Relaxed structures from a DFT study of interstitial P in Al7BN8 (Cm)

They can include metastable forms and reference structures, such as a clean host or a free molecule. Learned potentials proposed many of the starting structures, and made any amorphous part.

A periodic cell (Al42B6N48P, charge -1), relaxed in DD-RSH-CAM:
97
Lattice="9.7657 0 0.0055 4.8829 -9.1373 0.0027 -0.0177 0 -10.5579" pbc="T T T"
N 8.035 -9.132 -10.534
Al 9.904 -9.122 -10.524
Al 5.011 -6.121 -10.526
Al 9.763 -6.084 -10.539
N 12.912 -6.111 -10.527
Al 9.922 -3.051 -10.542
Al 9.748 -0.026 -10.531
Al 7.377 -4.565 -9.8
Al 7.39 -1.547 -9.764
Al 2.55 -4.595 -9.658
N 10.469 -4.593 -9.683
Al 2.551 -1.506 -9.656
N 10.475 -1.515 -9.685
N 5.494 -7.656 -9.619
Al 7.382 -7.653 -9.638
N 10.386 -7.585 -9.616
Al 12.276 -7.604 -9.623
N 5.491 -4.558 -9.638
N 5.493 -1.546 -9.636
N 8.142 -0.936 -8.17
N 8.117 -5.034 -8.127
P 7.969 -3.094 -8.065
Al 9.929 -4.562 -7.908
Al 9.889 -1.532 -7.918
N 7.932 -7.868 -7.78
Al 4.943 -7.64 -7.845
Al 9.84 -7.601 -7.844
N 12.805 -7.322 -7.761
N 3.072 -4.644 -7.787
Al 4.976 -4.595 -7.84
Al 4.984 -1.494 -7.839
N 3.079 -1.427 -7.786
N 10.442 -9.118 -6.972
Al 12.275 -8.951 -7.004
Al 7.389 -6.252 -7.009
N 5.556 -6.109 -6.98
N 10.637 -6.077 -6.998
B 12.246 -6.052 -6.999
N 0.883 -0.016 -7.004
B 2.478 -0.028 -7.009
Al 2.545 -3.035 -6.931
N 10.499 -3.044 -6.916
N 5.584 -3.043 -6.78
B 7.037 -3.036 -6.481
N 12.756 -6.06 -5.368
N 2.993 -0.021 -5.375
Al 9.758 -9.128 -5.264
N 12.892 -9.116 -5.268
Al 4.874 -6.099 -5.269
N 8.007 -6.105 -5.273
Al 9.895 -6.081 -5.269
Al 9.764 -3.043 -5.252
Al 0.133 -0.009 -5.278
N 3.079 -3.043 -5.166
N 7.776 -3.044 -5.192
Al 4.895 -3.045 -5.072
N 5.5 -7.601 -4.36
Al 7.379 -7.607 -4.372
N 10.382 -7.624 -4.357
Al 12.263 -7.617 -4.368
Al 7.34 -4.68 -4.301
N 5.472 -4.622 -4.309
Al 2.46 -4.546 -4.327
N 10.347 -4.549 -4.333
Al 2.462 -1.539 -4.329
N 5.472 -1.468 -4.308
N 10.35 -1.538 -4.333
Al 7.341 -1.406 -4.303
Al 4.957 -7.637 -2.579
Al 9.84 -7.599 -2.578
Al 9.838 -4.588 -2.552
Al 9.84 -1.507 -2.552
N 12.807 -7.719 -2.543
N 7.923 -7.513 -2.545
N 7.921 -4.748 -2.534
Al 4.945 -4.585 -2.537
N 3.039 -4.448 -2.499
N 3.039 -1.648 -2.5
Al 4.945 -1.511 -2.538
N 7.924 -1.351 -2.538
Al 7.391 -3.045 -1.815
N 5.551 -9.133 -1.704
N 10.591 -9.119 -1.73
B 12.243 -9.099 -1.722
N 5.71 -6.115 -1.728
B 7.36 -6.137 -1.726
N 10.435 -6.101 -1.706
Al 12.271 -6.098 -1.682
B 2.471 -3.049 -1.714
N 5.554 -3.048 -1.733
N 10.626 -3.049 -1.746
Al 2.504 -0.001 -1.688
N 12.747 -9.106 -0.228
N 7.873 -6.141 -0.217
N 8.09 -3.055 -0.183
N 3.043 -3.051 -0.143
Al 4.921 -3.049 0

A periodic cell (Al42B6N48P, charge -2, net moment 1 μB), relaxed in DD-RSH-CAM:
97
Lattice="9.7657 0 0.0055 4.8829 -9.1373 0.0027 -0.0177 0 -10.5579" pbc="T T T"
N 12.913 -6.17 -10.499
Al 5.008 -6.141 -10.514
Al 9.798 -6.126 -10.534
Al 4.913 -3.059 -10.549
Al 9.692 -0.057 -10.475
N 3.165 -0.011 -10.536
Al 5.044 -0.001 -10.535
Al 7.384 -4.587 -9.822
Al 2.557 -4.636 -9.651
N 10.47 -4.614 -9.683
N 10.494 -1.554 -9.695
Al 2.558 -1.521 -9.651
Al 7.413 -1.542 -9.747
N 5.506 -7.666 -9.621
Al 7.379 -7.68 -9.639
N 10.423 -7.618 -9.608
N 5.503 -4.571 -9.628
N 5.497 -1.555 -9.631
Al 12.346 -7.743 -9.547
N 8.307 -0.458 -8.479
N 8.13 -4.869 -8.114
P 7.901 -3.047 -7.985
Al 9.82 -1.518 -7.952
Al 4.883 -7.691 -7.859
Al 9.982 -4.571 -7.897
N 7.944 -7.816 -7.79
Al 9.862 -7.612 -7.845
N 3.046 -4.621 -7.785
Al 4.954 -4.593 -7.818
Al 4.985 -1.513 -7.821
N 3.073 -1.396 -7.785
N 12.773 -7.254 -7.681
N 10.452 -9.122 -6.981
Al 12.293 -8.981 -7.026
Al 7.388 -6.188 -7.026
N 5.553 -6.124 -6.997
N 10.612 -6.072 -6.98
B 12.237 -6.03 -6.968
N 0.892 -0.024 -7.002
B 2.472 -0.019 -7.014
Al 2.537 -3.008 -6.928
N 10.482 -3.039 -6.927
N 5.483 -3.057 -6.796
B 6.991 -2.826 -6.445
N 3.001 -0.014 -5.373
N 12.912 -9.113 -5.281
Al 4.876 -6.1 -5.278
N 7.999 -6.098 -5.28
Al 9.882 -6.079 -5.259
N 12.752 -6.037 -5.347
Al 0.145 -0.008 -5.278
Al 4.884 -0.001 -5.276
N 3.054 -3.041 -5.153
Al 9.743 -3.043 -5.247
Al 4.875 -3.057 -5.087
N 7.797 -3.061 -5.126
N 5.505 -7.6 -4.355
Al 7.38 -7.602 -4.379
N 10.382 -7.628 -4.367
Al 12.269 -7.615 -4.389
Al 7.338 -4.668 -4.305
N 5.464 -4.627 -4.303
N 10.345 -4.553 -4.324
Al 2.453 -4.543 -4.308
Al 2.462 -1.534 -4.321
N 5.462 -1.48 -4.316
N 10.359 -1.535 -4.329
Al 7.344 -1.428 -4.346
Al 4.957 -7.653 -2.572
N 12.808 -7.723 -2.574
Al 9.838 -7.615 -2.588
Al 9.833 -1.507 -2.552
N 7.916 -1.368 -2.566
N 7.921 -7.521 -2.544
N 7.918 -4.769 -2.519
Al 4.949 -4.597 -2.532
Al 9.835 -4.606 -2.549
N 3.04 -4.463 -2.479
N 3.037 -1.663 -2.491
Al 4.943 -1.528 -2.547
N 10.572 -9.134 -1.758
B 12.239 -9.133 -1.769
N 10.624 -3.065 -1.752
Al 7.398 -3.048 -1.808
N 5.715 -6.125 -1.717
B 7.367 -6.145 -1.722
N 10.442 -6.12 -1.708
Al 12.281 -6.136 -1.663
B 2.477 -3.07 -1.708
N 5.559 -3.059 -1.726
N 0.66 -0.008 -1.682
Al 2.495 -0.015 -1.677
N 7.835 -0.008 -0.334
N 7.896 -6.161 -0.198
N 8.095 -3.078 -0.158
N 3.051 -3.079 -0.135
Al 9.957 -3.072 0.004

A periodic cell (Al42B6N48P, charge -3), relaxed in DD-RSH-CAM:
97
Lattice="9.7657 0 0.0055 4.8829 -9.1373 0.0027 -0.0177 0 -10.5579" pbc="T T T"
N 3.059 -0.014 -10.553
N 7.941 -3.067 -10.55
Al 7.308 -7.654 -9.696
N 10.34 -7.679 -9.739
N 5.458 -7.645 -9.685
Al 12.235 -7.63 -9.74
Al 2.469 -4.587 -9.747
N 5.458 -4.573 -9.685
Al 7.308 -4.563 -9.695
N 10.339 -4.538 -9.74
N 5.432 -1.601 -9.644
Al 7.314 -1.592 -9.636
Al 2.431 -1.489 -9.638
N 10.315 -1.479 -9.642
Al 9.644 -7.884 -8.029
Al 9.643 -4.332 -8.029
Al 4.996 -7.606 -7.881
N 12.875 -7.55 -7.94
N 3.107 -4.668 -7.946
Al 4.995 -4.613 -7.882
Al 4.908 -1.592 -7.868
Al 9.791 -1.489 -7.867
N 7.796 -7.83 -7.843
N 7.795 -4.387 -7.842
N 7.878 -1.657 -7.802
N 2.996 -1.424 -7.805
B 12.452 -6.109 -7.172
P 10.505 -6.107 -7.109
Al 12.246 -9.101 -7.008
N 5.56 -6.109 -6.982
Al 7.4 -6.108 -6.976
Al 2.48 -3.117 -7.013
N 5.675 -3.063 -7.019
B 7.284 -3.038 -7.008
N 10.397 -2.995 -7.035
N 5.515 -0.083 -7.038
N 0.793 -0.018 -7.022
B 2.402 -0.041 -7.009
N 12.766 -6.11 -5.721
N 7.865 -3.051 -5.431
N 2.982 -0.029 -5.433
Al 9.767 -9.13 -5.293
N 12.863 -9.116 -5.269
N 3.096 -3.103 -5.274
Al 4.976 -3.063 -5.272
Al 9.767 -3.088 -5.293
Al 0.094 -0.018 -5.275
Al 4.794 -6.109 -5.157
N 7.945 -6.109 -5.212
Al 9.779 -6.109 -5.03
N 5.534 -7.677 -4.388
Al 7.349 -7.628 -4.353
Al 7.348 -4.589 -4.353
N 5.532 -4.54 -4.386
Al 2.466 -1.593 -4.387
N 10.348 -1.571 -4.387
N 5.465 -1.509 -4.39
Al 7.349 -1.487 -4.384
N 10.395 -7.67 -4.309
Al 12.346 -7.533 -4.303
Al 2.58 -4.686 -4.309
N 10.394 -4.548 -4.31
N 3.615 -6.109 -3.456
Al 4.756 -7.538 -2.668
Al 4.756 -4.68 -2.666
N 2.985 -1.56 -2.55
Al 4.889 -1.61 -2.615
Al 9.772 -1.471 -2.612
Al 9.889 -7.669 -2.538
N 7.946 -7.488 -2.517
N 7.945 -4.73 -2.517
Al 9.889 -4.55 -2.539
N 7.869 -1.519 -2.548
N 12.648 -8.058 -2.397
N 2.881 -4.16 -2.401
Al 12.313 -6.108 -1.877
N 5.478 -9.088 -1.761
B 7.325 -6.107 -1.762
N 5.478 -3.128 -1.76
Al 7.316 -9.093 -1.735
N 5.753 -6.109 -1.749
N 10.441 -6.109 -1.732
Al 7.316 -3.123 -1.736
B 2.385 -2.951 -1.727
N 10.509 -2.946 -1.734
N 5.627 -0.134 -1.736
B 7.267 -0.128 -1.724
N 7.88 -6.109 -0.1
N 12.875 -6.109 -0.068
N 2.94 -2.98 -0.098
N 7.823 -0.099 -0.095
Al 14.591 -9.134 -0.044
Al 4.991 -6.109 -0.044
Al 9.768 -6.109 -0.019
Al 4.825 -3.083 -0.05
Al 9.834 -2.993 -0.033
Al 4.952 -0.088 -0.034

A periodic cell (Al42B6N48P, charge +1), relaxed in HSE06:
97
Lattice="9.7657 0 0.0055 4.8829 -9.1373 0.0027 -0.0177 0 -10.5579" pbc="T T T"
Al 5.012 -6.062 -10.547
Al 9.895 -3.074 -10.543
Al 7.364 -7.62 -9.829
Al 2.482 -1.516 -9.829
N 10.467 -7.588 -9.72
Al 12.317 -7.589 -9.705
Al 2.504 -4.61 -9.666
Al 7.387 -4.527 -9.663
N 5.582 -1.548 -9.721
Al 7.433 -1.549 -9.707
N 5.477 -7.623 -9.635
N 10.389 -4.607 -9.635
N 5.506 -4.529 -9.638
N 10.36 -1.513 -9.632
N 8.191 -7.485 -8.079
N 3.304 -1.645 -8.075
P 7.564 -9.132 -7.983
Al 4.894 -7.603 -7.852
Al 10.061 -7.549 -7.933
Al 4.98 -4.606 -7.869
Al 9.863 -4.531 -7.866
Al 5.174 -1.586 -7.934
N 12.766 -7.503 -7.81
N 3.064 -4.732 -7.806
N 7.946 -4.405 -7.802
N 7.882 -1.635 -7.812
Al 9.777 -1.534 -7.849
N 10.371 -9.136 -7.016
N 5.579 -6.133 -7.01
Al 7.424 -6.05 -7.027
B 12.23 -6.053 -6.984
N 10.635 -6.04 -7.005
Al 2.54 -3.085 -7.029
N 5.75 -3.095 -7.01
B 7.348 -3.081 -6.989
N 10.461 -3.003 -7.007
Al 7.36 0 -6.957
N 0.548 -0.001 -6.729
B 6.868 -9.136 -6.336
N 12.744 -6.095 -5.42
N 7.861 -3.042 -5.421
Al 4.872 -6.098 -5.288
N 7.989 -6.112 -5.284
Al 9.87 -6.084 -5.273
Al 4.987 -3.053 -5.276
N 3.106 -3.026 -5.286
Al 9.754 -3.04 -5.285
Al 4.825 0 -5.284
N 2.838 -0.001 -5.153
N 7.859 0 -5.194
Al 9.668 0 -5.012
N 10.314 -7.631 -4.375
N 5.487 -4.594 -4.384
Al 7.369 -4.593 -4.397
Al 2.487 -4.545 -4.398
N 10.37 -4.542 -4.381
N 5.431 -1.506 -4.377
N 5.433 -7.564 -4.301
Al 12.187 -7.617 -4.345
Al 7.305 -7.501 -4.263
Al 2.422 -1.636 -4.266
N 10.316 -1.573 -4.298
Al 7.305 -1.52 -4.348
Al 9.828 -7.593 -2.583
N 7.917 -4.689 -2.562
Al 4.952 -4.56 -2.602
Al 9.835 -4.576 -2.599
N 3.035 -4.448 -2.564
Al 4.945 -1.545 -2.586
N 12.787 -7.742 -2.522
Al 4.928 -7.6 -2.527
N 7.914 -7.443 -2.503
N 3.03 -1.696 -2.505
Al 9.811 -1.536 -2.524
N 7.904 -1.395 -2.524
Al 2.513 0 -1.777
N 5.729 0.001 -1.792
B 7.342 0 -1.76
N 5.716 -6.071 -1.736
B 7.353 -6.054 -1.735
N 10.432 -6.081 -1.741
Al 12.266 -6.082 -1.717
B 2.47 -3.081 -1.738
N 5.549 -3.055 -1.743
Al 7.383 -3.055 -1.72
N 10.599 -3.065 -1.733
N 0.673 0.001 -1.724
N 7.877 -6.05 -0.194
N 2.995 -3.086 -0.195
N 7.909 0 -0.168
N 3.221 0 -0.103
Al 9.786 -6.093 -0.023
N 12.934 -6.077 -0.004
N 8.051 -3.06 -0.007
Al 4.903 -3.044 -0.026
Al 0.021 0 -0.007
Al 5.092 0 -0.037

A periodic cell (Al42B6N48P, charge +1), relaxed in DD-RSH-CAM:
97
Lattice="9.7657 0 0.0055 4.8829 -9.1373 0.0027 -0.0177 0 -10.5579" pbc="T T T"
Al 5.009 -6.063 -10.547
Al 9.892 -3.074 -10.543
Al 7.364 -7.621 -9.828
Al 2.481 -1.514 -9.828
N 10.466 -7.588 -9.719
Al 12.314 -7.588 -9.706
Al 2.502 -4.61 -9.669
Al 7.385 -4.526 -9.666
N 5.582 -1.548 -9.721
Al 7.43 -1.549 -9.708
N 5.476 -7.621 -9.636
N 10.388 -4.606 -9.637
N 5.505 -4.53 -9.64
N 10.359 -1.515 -9.633
N 8.192 -7.494 -8.08
N 3.305 -1.637 -8.077
P 7.567 -9.132 -7.98
Al 4.894 -7.6 -7.852
Al 10.06 -7.55 -7.934
Al 4.981 -4.606 -7.871
Al 9.864 -4.531 -7.867
Al 5.173 -1.585 -7.935
N 12.768 -7.505 -7.811
N 3.064 -4.727 -7.807
N 7.946 -4.41 -7.804
N 7.883 -1.634 -7.813
Al 9.777 -1.537 -7.849
N 10.375 -9.136 -7.016
N 5.579 -6.132 -7.01
Al 7.424 -6.051 -7.026
B 12.229 -6.051 -6.983
N 10.634 -6.042 -7.006
Al 2.54 -3.084 -7.027
N 5.748 -3.094 -7.011
B 7.347 -3.083 -6.988
N 10.461 -3.005 -7.007
Al 7.362 0 -6.957
N 0.549 0 -6.725
B 6.866 -9.136 -6.332
N 12.747 -6.093 -5.418
N 7.863 -3.043 -5.42
Al 4.874 -6.097 -5.287
N 7.989 -6.112 -5.283
Al 9.871 -6.085 -5.272
Al 4.988 -3.052 -5.276
N 3.106 -3.025 -5.285
Al 9.756 -3.04 -5.285
Al 4.828 0 -5.284
N 2.836 0 -5.15
N 7.862 0.001 -5.194
Al 9.668 0 -5.015
N 10.316 -7.63 -4.375
N 5.487 -4.593 -4.384
Al 7.368 -4.594 -4.397
Al 2.485 -4.544 -4.399
N 10.37 -4.543 -4.381
N 5.433 -1.506 -4.377
N 5.432 -7.565 -4.3
Al 12.188 -7.619 -4.347
Al 7.304 -7.502 -4.262
Al 2.421 -1.635 -4.265
N 10.315 -1.572 -4.298
Al 7.305 -1.518 -4.35
Al 9.829 -7.592 -2.584
N 7.917 -4.687 -2.562
Al 4.953 -4.559 -2.602
Al 9.836 -4.577 -2.599
N 3.035 -4.45 -2.564
Al 4.946 -1.546 -2.587
N 12.787 -7.74 -2.523
Al 4.929 -7.601 -2.528
N 7.914 -7.445 -2.505
N 3.03 -1.693 -2.507
Al 9.811 -1.535 -2.525
N 7.904 -1.397 -2.525
Al 2.511 0 -1.774
N 5.727 0.001 -1.79
B 7.341 0 -1.758
N 5.714 -6.072 -1.736
B 7.353 -6.055 -1.732
N 10.432 -6.081 -1.742
Al 12.265 -6.082 -1.717
B 2.47 -3.08 -1.735
N 5.55 -3.055 -1.745
Al 7.383 -3.055 -1.719
N 10.597 -3.064 -1.732
N 0.672 0.001 -1.724
N 7.879 -6.053 -0.192
N 2.997 -3.083 -0.192
N 7.911 0 -0.164
N 3.22 0 -0.102
Al 9.788 -6.093 -0.025
N 12.931 -6.077 -0.003
N 8.049 -3.06 -0.006
Al 4.905 -3.044 -0.028
Al 0.022 0 -0.008
Al 5.091 0 -0.037

A periodic cell (Al42B6N48P, charge +2, atomic moments summing to 0.5 μB), relaxed in r2SCAN:
97
Lattice="9.7657 0 0.0055 4.8829 -9.1373 0.0027 -0.0177 0 -10.5579" pbc="T T T"
Al 9.728 -6.115 -10.551
Al 9.888 -3.054 -10.551
Al 4.992 -6.125 -10.514
N 12.886 -6.101 -10.537
N 8.005 -3.047 -10.48
N 3.173 -0.007 -10.543
Al 5.038 -0.006 -10.541
Al 2.589 -1.595 -9.844
N 10.519 -1.501 -9.806
Al 12.233 -7.574 -9.654
Al 2.465 -4.612 -9.681
Al 7.336 -4.571 -9.652
Al 7.439 -1.453 -9.724
N 5.471 -7.678 -9.592
Al 7.359 -7.7 -9.61
N 10.356 -7.597 -9.613
N 5.466 -4.567 -9.593
N 10.345 -4.601 -9.639
N 5.549 -1.563 -9.62
N 8.429 -0.914 -8.18
N 2.972 -1.708 -8.021
Al 0.709 -1.241 -8.024
Al 4.834 -4.652 -7.863
Al 9.809 -4.612 -7.891
Al 4.854 -1.533 -7.907
Al 4.843 -7.598 -7.848
Al 9.852 -7.643 -7.835
N 12.715 -7.376 -7.774
N 2.923 -4.727 -7.79
N 7.932 -7.782 -7.71
N 7.864 -4.678 -7.724
B 8.563 -2.171 -7.473
N 10.079 -2.888 -7.087
Al 12.277 -9.024 -7.006
N 5.467 -6.106 -6.966
N 10.524 -6.08 -6.983
B 12.169 -6.093 -6.997
Al 2.426 -3.115 -7.022
N 5.648 -3.115 -6.969
N 5.54 -0.069 -7.015
N 5.809 -8.959 -6.888
Al 7.291 -6.224 -6.883
P 7.316 -3.296 -6.844
B 7.278 -8.759 -6.724
N 7.872 -9.106 -5.361
N 12.694 -6.104 -5.389
N 3.031 -3.057 -5.296
Al 4.895 -0.018 -5.275
N 7.966 -0.033 -5.264
Al 4.812 -6.122 -5.244
N 7.956 -6.138 -5.185
Al 9.838 -6.115 -5.228
N 7.792 -3.229 -5.193
Al 4.905 -3.085 -5.178
Al 9.722 -3.043 -5.208
Al 0.065 -0.001 -5.213
N 10.353 -7.66 -4.352
Al 12.225 -7.653 -4.359
Al 2.449 -4.57 -4.365
N 10.339 -4.554 -4.368
Al 2.458 -1.556 -4.362
N 5.455 -1.533 -4.359
N 10.348 -1.548 -4.357
N 5.467 -7.601 -4.326
Al 7.343 -7.601 -4.261
N 5.422 -4.63 -4.317
Al 7.324 -1.495 -4.311
Al 7.287 -4.743 -4.192
Al 4.924 -7.632 -2.557
Al 9.826 -7.624 -2.563
Al 9.823 -4.605 -2.564
Al 4.937 -1.549 -2.562
Al 9.835 -1.526 -2.559
N 12.78 -7.742 -2.542
N 7.912 -7.496 -2.469
Al 4.909 -4.579 -2.533
N 3.005 -4.466 -2.548
N 3.025 -1.66 -2.543
N 7.92 -1.425 -2.519
N 7.907 -4.746 -2.427
B 2.457 -3.109 -1.755
N 10.579 -3.077 -1.753
B 12.215 -9.108 -1.733
N 5.69 -6.108 -1.703
B 7.325 -6.119 -1.66
N 10.414 -6.112 -1.704
Al 12.25 -6.111 -1.703
N 5.553 -3.063 -1.716
Al 7.389 -3.058 -1.673
N 0.661 -0.001 -1.735
Al 2.498 -0.014 -1.694
N 5.702 -0.015 -1.749
N 12.74 -9.086 -0.217
N 3.036 -3.136 -0.225
N 7.846 -6.129 -0.06
Al 4.926 -3.073 0.002
Al 9.758 -0.006 -0.021

A periodic cell (Al42B6N48P, atomic moments summing to 0.6 μB), relaxed in r2SCAN:
97
Lattice="9.7657 0 0.0055 4.8829 -9.1373 0.0027 -0.0177 0 -10.5579" pbc="T T T"
Al 4.908 -3.044 -10.554
N 8.04 -9.126 -10.539
Al 9.904 -9.113 -10.525
Al 5.029 -6.104 -10.524
N 12.927 -6.095 -10.537
Al 7.401 -4.541 -9.765
Al 7.39 -1.53 -9.808
Al 2.554 -4.587 -9.672
N 10.469 -4.582 -9.692
Al 2.558 -1.502 -9.676
N 10.472 -1.5 -9.696
N 5.513 -7.647 -9.621
Al 7.398 -7.644 -9.639
N 10.391 -7.573 -9.62
Al 12.276 -7.572 -9.641
N 5.505 -4.542 -9.621
N 5.503 -1.537 -9.628
N 8.151 -4.99 -8.089
N 8.153 -1.14 -8.094
P 7.85 -2.982 -8.018
Al 4.968 -7.602 -7.851
Al 9.959 -4.633 -7.918
Al 9.992 -1.458 -7.919
N 7.942 -7.858 -7.778
Al 9.848 -7.626 -7.848
N 12.826 -7.391 -7.783
N 3.049 -4.662 -7.796
Al 4.955 -4.59 -7.836
Al 4.952 -1.51 -7.839
N 3.047 -1.443 -7.798
N 5.762 -9.114 -6.991
Al 12.287 -9.007 -6.998
Al 7.403 -6.231 -6.996
N 5.565 -6.089 -6.978
N 10.647 -6.115 -6.993
B 12.247 -6.091 -6.989
Al 2.493 -3.054 -6.956
N 10.396 -3.046 -6.985
B 2.485 -0.003 -6.993
N 5.568 -0.01 -6.984
N 5.551 -3.053 -6.773
B 7 -3.054 -6.423
N 12.759 -6.079 -5.379
N 2.994 -0.021 -5.385
N 12.888 -9.134 -5.264
Al 4.88 -6.097 -5.265
N 8.006 -6.105 -5.26
Al 9.888 -6.095 -5.264
Al 9.737 -3.048 -5.259
Al 0.122 0 -5.266
Al 4.881 0 -5.268
N 7.767 -3.053 -5.163
N 3.034 -3.049 -5.197
Al 4.855 -3.05 -5.064
N 5.503 -7.598 -4.36
Al 7.383 -7.609 -4.366
N 10.385 -7.636 -4.36
Al 12.264 -7.627 -4.368
N 10.343 -4.552 -4.354
N 10.342 -1.544 -4.354
Al 7.33 -4.688 -4.282
Al 2.453 -4.56 -4.338
N 5.46 -4.618 -4.305
Al 2.452 -1.538 -4.339
N 5.462 -1.479 -4.307
Al 7.331 -1.414 -4.284
Al 4.961 -7.624 -2.581
Al 9.845 -7.601 -2.58
Al 9.84 -4.587 -2.567
Al 9.84 -1.503 -2.566
N 12.813 -7.719 -2.543
N 7.932 -7.511 -2.541
N 7.928 -4.74 -2.521
Al 4.944 -4.58 -2.531
N 3.041 -4.446 -2.514
N 3.04 -1.646 -2.514
Al 4.945 -1.51 -2.533
N 7.927 -1.351 -2.521
Al 7.399 -3.049 -1.8
N 10.626 -3.044 -1.769
N 5.558 -9.129 -1.72
Al 7.395 -9.135 -1.696
N 10.599 -9.117 -1.725
B 12.247 -9.096 -1.723
N 5.715 -6.107 -1.725
B 7.365 -6.127 -1.716
N 10.441 -6.096 -1.715
Al 12.278 -6.093 -1.692
B 2.475 -3.046 -1.736
N 5.56 -3.044 -1.723
N 12.767 -9.089 -0.196
N 7.878 -6.125 -0.197
N 8.111 -3.04 -0.156
N 3.044 -3.045 -0.147
Al 9.782 -6.078 0.006
Al 9.965 -3.042 -0.014
Al 0.025 -0.001 -0.003

A periodic cell (Al42B6N48P, charge -2, atomic moments summing to 0.5 μB), relaxed in r2SCAN:
97
Lattice="9.7657 0 0.0055 4.8829 -9.1373 0.0027 -0.0177 0 -10.5579" pbc="T T T"
N 8.05 -9.127 -10.531
Al 9.927 -9.136 -10.532
Al 14.575 -9.078 -10.469
Al 9.796 -6.078 -10.547
Al 4.915 -3.012 -10.532
N 8.029 -2.966 -10.499
Al 9.89 -2.997 -10.509
Al 2.502 -4.557 -9.82
N 5.612 -7.579 -9.695
Al 12.297 -7.589 -9.747
N 5.587 -4.524 -9.683
Al 7.442 -7.615 -9.646
N 10.383 -7.58 -9.629
N 10.388 -4.567 -9.625
Al 7.441 -4.504 -9.645
Al 2.498 -1.461 -9.639
N 5.543 -1.519 -9.609
N 10.39 -1.469 -9.616
Al 7.464 -1.392 -9.55
N 13.192 -8.68 -8.476
N 3.241 -4.267 -8.112
P 12.79 -6.11 -7.987
Al 4.934 -7.612 -7.95
Al 5.093 -4.575 -7.896
Al 9.764 -1.446 -7.855
N 7.957 -7.739 -7.785
Al 9.866 -7.623 -7.823
N 7.931 -4.523 -7.785
Al 9.838 -4.545 -7.818
Al 4.979 -1.528 -7.847
N 3.064 -1.325 -7.793
N 7.892 -1.885 -7.686
N 5.77 -9.112 -7
B 7.355 -9.117 -7.011
N 5.724 -3.07 -6.981
B 7.351 -3.112 -6.971
N 10.431 -3.011 -6.993
Al 2.5 -2.949 -7.026
Al 7.406 -0.157 -7.026
N 5.566 -0.012 -6.982
N 5.6 -6.1 -6.925
Al 7.421 -6.132 -6.926
N 10.367 -6.08 -6.803
B 11.882 -6.324 -6.454
N 7.884 -9.122 -5.366
Al 5.027 -9.129 -5.275
Al 9.766 -9.135 -5.271
Al 4.996 -3.059 -5.26
N 7.869 -3.101 -5.346
N 3.116 -3.036 -5.283
Al 9.759 -3.036 -5.273
N 8.03 -0.023 -5.285
Al 4.863 -6.093 -5.245
N 7.939 -6.096 -5.15
Al 9.762 -6.079 -5.088
N 12.69 -6.073 -5.13
Al 12.228 -7.706 -4.352
Al 2.496 -1.534 -4.38
N 5.501 -1.508 -4.37
Al 7.386 -1.524 -4.391
N 10.387 -1.536 -4.351
N 10.349 -7.655 -4.315
N 5.477 -7.602 -4.33
Al 7.345 -7.605 -4.317
N 5.463 -4.583 -4.324
Al 7.336 -4.593 -4.303
Al 2.458 -4.469 -4.312
N 10.351 -4.51 -4.302
N 12.799 -7.765 -2.57
Al 4.947 -7.629 -2.554
Al 4.953 -1.522 -2.591
Al 9.839 -1.484 -2.567
N 7.928 -1.419 -2.579
Al 9.824 -7.608 -2.546
N 7.922 -7.479 -2.49
N 7.924 -4.67 -2.476
Al 4.95 -4.532 -2.55
Al 9.83 -4.538 -2.53
N 3.037 -4.372 -2.525
N 3.038 -1.613 -2.548
N 5.738 -6.072 -1.757
Al 12.28 -6.088 -1.814
N 5.685 -0.002 -1.762
B 7.354 -0.004 -1.776
N 5.54 -9.128 -1.675
Al 7.378 -9.123 -1.674
B 7.36 -6.068 -1.706
N 10.44 -6.077 -1.725
B 2.482 -2.993 -1.725
N 5.556 -3.015 -1.708
Al 7.398 -3.001 -1.665
N 10.593 -3.01 -1.714
N 12.718 -9.13 -0.332
N 12.98 -6.059 -0.161
N 3.015 -2.976 -0.195
N 7.935 -6.059 -0.129
Al 5.073 -6.064 0
